Relaxed structures from a DFT study of Ta5N6 (P63/mcm)

They can include metastable forms and reference structures, such as a clean host or a free molecule. Learned potentials proposed many of the starting structures, and made any amorphous part.

A crystal (Ta5N6), relaxed in rev-vdW-DF2:
{"group": "P6_3/mcm", "cell": {"a": 5.194, "c": 10.415}, "sites": [["N", "12k", 0, 0.3392, 0.6218], ["Ta", "4d", "1/3", "2/3", 0], ["Ta", "6g", 0, 0.3243, 0.25]]}
